Relaxed surfaces of NaNSn (P63mc)

Miller indices refer to the conventional cell with roughly a = 3.3 Å, c = 10.8 Å. A slab's termination, or an adsorbate's site, needn't be the most stable one. Unless it was free, the lattice is the bulk crystal's, which may come from another functional.

A (0001) slab (2 N, 2 Na and 2 Sn atoms), relaxed in r2SCAN+rVV10 with the first 3 atoms held:
6
Lattice="3.3123 0 0 -1.6561 2.8685 0 0 0 22.9604" pbc="T T F"
N 1.656 0.956 8.983
Sn 0 1.912 10.06
Na 0 0 12.901
Na 0 0 7.466
N 0 1.912 14.395
Sn 1.656 0.956 15.508

A (10-10) slab (10 N, 10 Na and 10 Sn atoms), relaxed in r2SCAN+rVV10 with the first 12 atoms held:
30
Lattice="3.3123 0 0 0 10.9817 0 0 0 29.1625" pbc="T T F"
Sn 1.656 2.527 12.191
N 1.656 6.941 12.191
Na 0 5.368 13.147
Na 0 10.859 13.147
N 1.656 1.45 14.103
Sn 1.656 8.018 14.103
Sn 0 2.527 15.059
N 0 6.941 15.059
Na 1.656 5.368 16.016
Na 1.656 10.859 16.016
N 0 1.45 16.972
Sn 0 8.018 16.972
Na 0 10.89 7.349
Sn 1.656 7.685 8.106
N 1.656 1.074 8.481
Sn 0 2.236 9.189
N 0 7.045 9.282
Na 1.656 5.204 10.124
Na 1.656 10.826 10.475
N 0 1.44 11.303
Sn 0 8.019 11.271
Sn 1.656 2.528 17.892
N 1.656 6.931 17.86
Na 0 5.335 18.688
Na 0 10.695 19.038
N 1.656 1.554 19.881
Sn 1.656 7.727 19.974
N 0 6.565 20.682
Sn 0 2.194 21.057
Na 1.656 5.399 21.813

A (10-11) slab (10 N, 10 Na and 10 Sn atoms), relaxed in r2SCAN+rVV10 with the first 10 atoms held:
30
Lattice="3.3123 0 0 1.6561 11.3501 0 0 0 28.4414" pbc="T T F"
Sn 1.656 1.237 12.705
Na 1.656 9.782 12.961
Sn 3.312 6.791 13.168
N 1.656 5.508 13.821
Na 3.312 3.744 14.348
N 3.312 11.062 14.283
Sn 3.312 0.512 15.481
Na 3.312 9.057 15.736
Sn 1.656 6.066 15.943
N 3.312 4.783 16.596
Sn 3.312 7.635 7.248
Na 1.656 11.08 7.419
N 1.656 6.687 8.247
N 1.656 0.722 8.724
Na 3.312 4.922 8.878
Sn 3.312 1.682 9.67
Sn 1.656 7.39 10.352
Na 3.312 10.385 10.353
N 3.312 6.142 11.029
N 3.312 0.425 11.548
Na 1.656 4.371 11.635
Na 1.656 3.049 17.08
N 1.656 10.334 17.106
Sn 3.312 11.102 18.329
Na 1.656 8.152 18.387
Sn 3.313 5.196 18.826
N 1.657 3.959 19.277
Na 3.312 2.44 19.939
N 3.311 9.555 19.885
Sn 1.655 9.295 21.191

A (20-21) slab (16 N, 16 Na and 16 Sn atoms), relaxed in r2SCAN+rVV10 with the first 19 atoms held:
48
Lattice="3.3123 0 0 1.6561 22.1499 0 0 0 27.0146" pbc="T T F"
N 3.312 0.943 11.406
N 3.312 17.524 11.643
Na 1.656 10.396 11.677
Sn 3.312 7.455 12.257
Na 1.656 15.841 12.388
Sn 1.656 1.886 12.494
N 3.312 11.832 12.828
N 1.656 6.264 13.065
Na 1.656 21.285 13.099
Sn 3.312 18.344 13.679
Na 3.312 4.58 13.81
Sn 1.656 12.776 13.916
N 1.656 0.571 14.251
Na 3.312 10.025 14.521
N 1.656 17.153 14.488
Sn 1.656 7.083 15.101
Na 3.312 15.469 15.232
Sn 3.312 1.515 15.338
N 1.656 11.461 15.673
Na 1.656 22.047 7.365
Sn 3.312 18.622 7.71
N 1.656 0.967 8.588
Na 3.312 10.911 8.709
N 1.656 17.787 8.789
Sn 1.656 7.502 9.085
Sn 3.312 2.027 9.436
Na 3.312 16.111 9.627
N 1.656 11.96 9.961
N 3.312 6.705 10.161
Na 3.312 21.614 10.398
Na 1.656 4.806 10.779
Sn 1.656 18.699 10.843
Sn 3.312 12.971 10.867
N 3.312 5.898 15.832
Na 3.312 20.777 16.103
Na 1.656 4.193 16.456
Sn 1.656 17.869 16.647
Sn 3.312 12.349 16.814
N 3.312 0.337 17.205
Na 1.656 9.41 17.249
N 3.312 16.694 17.256
Sn 3.312 6.401 18.052
Na 1.656 15.278 18.105
Sn 1.656 0.806 18.454
N 3.312 10.951 18.53
N 1.656 5.154 18.591
Na 3.312 3.861 19.586
Sn 1.656 10.916 19.863
